Relaxed surfaces of Y6ZrO12 (R-3)

Miller indices refer to the conventional cell with roughly a = 10.0 Å, c = 9.4 Å. A slab's termination, or an adsorbate's site, needn't be the most stable one. Unless it was free, the lattice is the bulk crystal's, which may come from another functional.

A (0001) slab (144 O, 72 Y and 12 Zr atoms), relaxed in r2SCAN+rVV10 with the first 76 atoms held:
228
Lattice="9.8355 0 0 -0.5034 17.1661 0 0 0 32.697" pbc="T T F"
O 6.101 1.434 13.807
O 3.067 2.477 13.809
O 5.425 4.59 13.811
O 0.931 10.017 13.807
O 7.733 11.06 13.809
O 0.255 13.173 13.811
O 9.095 3.792 14.146
O 3.925 12.375 14.146
O 8.256 7.213 14.189
O 3.087 15.796 14.189
O 1.864 6.1 14.312
O 6.53 14.683 14.312
Y 1.477 3.857 14.726
Y 7.441 5.128 14.679
Y 0.507 7.971 14.695
Y 6.143 12.44 14.726
Y 2.271 13.711 14.679
Y 5.173 16.554 14.695
Zr 4.881 2.815 14.809
Zr -0.288 11.398 14.809
Y 2.321 0.501 14.94
Y 8.285 1.772 14.893
Y 4.086 6.241 14.923
Y 6.987 9.084 14.94
Y 3.116 10.355 14.893
Y 8.752 14.825 14.923
O 2.729 8.112 15.306
O 7.395 16.695 15.306
O 6.172 6.999 15.429
O 1.002 15.582 15.429
O 0.668 1.837 15.472
O 5.334 10.42 15.472
O 4.337 1.04 15.808
O 6.695 3.152 15.81
O 3.661 4.196 15.811
O 9.003 9.623 15.808
O 1.526 11.735 15.81
O 8.327 12.779 15.811
O 1.146 4.248 16.886
O 7.948 5.291 16.887
O 0.471 7.404 16.889
O 5.812 12.831 16.886
O 2.778 13.875 16.887
O 5.137 15.987 16.889
O 4.14 6.607 17.225
O 8.806 15.19 17.225
O 8.471 1.445 17.268
O 3.302 10.028 17.268
O 2.079 0.332 17.391
O 6.745 8.915 17.391
Y 0.722 2.202 17.774
Y 6.358 6.671 17.804
Y 2.486 7.943 17.757
Y 5.388 10.785 17.774
Y 1.189 15.255 17.804
Y 7.152 16.526 17.757
Zr -0.073 5.629 17.888
Zr 4.593 14.212 17.888
Y 4.301 0.473 18.002
Y 7.202 3.316 18.018
Y 3.331 4.587 17.971
Y 8.967 9.056 18.002
Y 2.033 11.899 18.018
Y 7.997 13.17 17.971
O 2.944 2.344 18.385
O 7.61 10.927 18.385
O 6.387 1.23 18.508
O 1.217 9.813 18.508
O 5.549 4.651 18.551
O 0.379 13.234 18.551
O 9.218 3.854 18.886
O 1.741 5.967 18.888
O 8.543 7.01 18.89
O 4.049 12.437 18.886
O 6.407 14.55 18.888
O 3.373 15.593 18.89
O 1.123 4.354 7.692
O 0.323 7.639 7.714
O 5.789 12.937 7.692
O 4.989 16.222 7.714
O 7.69 5.319 7.755
O 2.521 13.902 7.755
O 3.958 6.749 8.044
O 8.624 15.333 8.044
O 1.928 0.479 8.128
O 8.331 1.623 8.114
O 6.594 9.062 8.128
O 3.162 10.206 8.114
Zr 9.615 5.773 8.455
Zr 4.446 14.356 8.455
Y 0.621 2.373 8.574
Y 6.15 6.777 8.573
Y 2.33 8.101 8.57
Y 5.287 10.956 8.574
Y 0.98 15.361 8.573
Y 6.996 16.684 8.57
Y 4.14 0.53 8.827
Y 3.097 4.811 8.765
Y 8.806 9.113 8.827
Y 7.763 13.394 8.765
Y 7.159 3.474 8.929
Y 1.99 12.057 8.929
O 2.863 2.475 9.081
O 7.529 11.059 9.081
O 6.224 1.416 9.266
O 5.366 4.738 9.312
O 1.055 9.999 9.266
O 0.196 13.321 9.312
O 8.384 7.121 9.643
O 3.214 15.704 9.643
O 9.151 4.021 9.679
O 1.551 6.128 9.666
O 3.981 12.604 9.679
O 6.217 14.711 9.666
O 0.584 1.787 10.724
O 5.872 7.182 10.711
O 2.833 8.262 10.747
O 5.25 10.37 10.724
O 0.703 15.765 10.711
O 7.499 16.845 10.747
O 3.398 4.421 11.042
O 8.064 13.004 11.042
O 4.206 0.952 11.052
O 8.872 9.535 11.052
O 6.853 3.306 11.24
O 1.683 11.889 11.24
Y 6.433 1.055 11.649
Y 2.581 2.331 11.597
Y 5.457 5.163 11.625
Y 1.263 9.638 11.649
Y 7.247 10.914 11.597
Y 0.287 13.746 11.625
Zr 0.005 0.003 11.732
Zr 4.671 8.586 11.732
Y 8.08 7.523 11.796
Y 2.91 16.106 11.796
Y 9.089 3.451 11.862
Y 2.081 6.266 11.857
Y 3.919 12.035 11.862
Y 6.747 14.849 11.857
O 7.685 5.299 12.24
O 2.515 13.883 12.24
O 1.322 4.178 12.362
O 0.45 7.615 12.401
O 5.988 12.761 12.362
O 5.116 16.198 12.401
O 1.817 0.33 12.719
O 8.637 1.388 12.727
O 4.121 6.81 12.721
O 6.484 8.913 12.719
O 3.467 9.971 12.727
O 8.787 15.393 12.721
O 0.687 1.633 19.976
O 6.006 7.056 19.97
O 2.99 8.114 19.978
O 5.353 10.216 19.976
O 0.837 15.639 19.97
O 7.656 16.697 19.978
O 4.358 0.829 20.296
O 3.486 4.266 20.335
O 9.024 9.412 20.296
O 8.152 12.849 20.335
O 6.959 3.144 20.457
O 1.789 11.727 20.457
Y 2.727 2.178 20.84
Y 5.554 4.992 20.835
Y 7.393 10.761 20.84
Y 0.385 13.575 20.835
Y 6.564 0.921 20.901
Y 1.394 9.504 20.901
Y 8.21 7.389 21.048
Zr 4.803 8.441 20.965
Y 3.041 15.972 21.048
Zr -0.366 17.024 20.965
Y 9.187 3.281 21.072
Y 2.227 6.113 21.1
Y 4.017 11.864 21.072
Y 6.893 14.696 21.1
O 7.791 5.138 21.457
O 2.621 13.721 21.457
O 0.601 7.492 21.645
O 5.267 16.075 21.645
O 1.41 4.022 21.655
O 6.076 12.605 21.655
O 1.974 0.182 21.95
O 8.771 1.262 21.986
O 4.224 6.656 21.973
O 6.64 8.765 21.95
O 3.602 9.845 21.986
O 8.89 15.24 21.973
O 3.257 2.315 23.031
O 5.492 4.423 23.018
O 7.923 10.899 23.031
O 0.323 13.006 23.018
O 6.259 1.322 23.054
O 1.09 9.906 23.054
O 9.277 3.706 23.385
O 8.419 7.028 23.431
O 4.108 12.289 23.385
O 3.249 15.611 23.431
O 1.945 5.968 23.616
O 6.611 14.551 23.616
Y 7.484 4.97 23.768
Y 2.314 13.553 23.768
Y 1.711 3.633 23.932
Y 0.667 7.913 23.87
Y 6.377 12.216 23.932
Y 5.334 16.496 23.87
Y 2.478 0.343 24.127
Y 8.493 1.666 24.124
Y 4.186 6.071 24.123
Y 7.144 8.926 24.127
Y 3.324 10.249 24.124
Y 8.852 14.654 24.123
Zr 5.028 2.671 24.242
Zr -0.141 11.254 24.242
O 6.312 6.821 24.583
O 2.88 7.965 24.569
O 1.143 15.404 24.583
O 7.546 16.548 24.569
O 0.849 1.694 24.653
O 5.515 10.277 24.653
O 6.953 3.125 24.942
O 1.784 11.708 24.942
O 4.484 0.805 24.983
O 3.685 4.09 25.005
O 9.15 9.388 24.983
O 8.351 12.673 25.005
